Relaxed structures from a DFT study of gaseous ZnH(OSiMe3); name: hydrido(trimethylsiloxo)zinc

They can include metastable forms and fragments. An ion may have rearranged or come apart. Learned potentials proposed many of the starting structures.

The neutral form of ZnH(OSiMe3) (3 C, 10 H, 1 O, 1 Si and 1 Zn atoms, singlet), relaxed in ωB97X-D3(BJ):
16
pbc="F F F"
Zn -0.599 -0.033 -3.052
H -0.395 -0.325 -4.523
C -0.071 -1.734 0.481
Si -0.156 0.098 0.092
C 1.589 0.784 0.049
C -1.142 0.975 1.414
O -0.889 0.334 -1.351
H 0.403 -1.911 1.46
H 0.517 -2.278 -0.277
H -1.079 -2.178 0.509
H 1.584 1.862 -0.181
H 2.093 0.649 1.021
H 2.201 0.276 -0.715
H -2.172 0.585 1.459
H -1.2 2.056 1.209
H -0.684 0.841 2.407

The cation of ZnH(OSiMe3) (3 C, 10 H, 1 O, 1 Si and 1 Zn atoms, charge +1, doublet), relaxed in ωB97X-D3(BJ):
16
pbc="F F F"
Zn -1 0.12 -3.222
H -1.497 0.215 -4.638
C -0.14 -1.775 0.778
Si 0.213 -0.187 -0.084
C 1.81 0.657 0.27
C -1.139 1.141 1.078
O -0.413 0.017 -1.511
H 0.125 -1.725 1.844
H 0.487 -2.554 0.308
H -1.192 -2.079 0.673
H 1.83 1.685 -0.119
H 2.035 0.665 1.346
H 2.607 0.086 -0.238
H -2.101 0.657 0.875
H -0.936 2.093 0.575
H -0.69 0.983 2.066

The anion of ZnH(OSiMe3) (3 C, 10 H, 1 O, 1 Si and 1 Zn atoms, charge -1, doublet), relaxed in ωB97X-D3(BJ):
16
pbc="F F F"
Zn -2.072 0.003 -2.455
H -3.127 -0.797 -1.485
C 0.219 -1.684 0.126
Si 0.169 0.166 -0.261
C 1.926 0.82 -0.005
C -0.905 0.96 1.076
O -0.346 0.48 -1.743
H 0.576 -1.883 1.151
H 0.884 -2.21 -0.58
H -0.792 -2.112 0.02
H 1.957 1.911 -0.167
H 2.297 0.612 1.014
H 2.618 0.355 -0.727
H -1.94 0.588 0.991
H -0.929 2.056 0.954
H -0.536 0.734 2.092
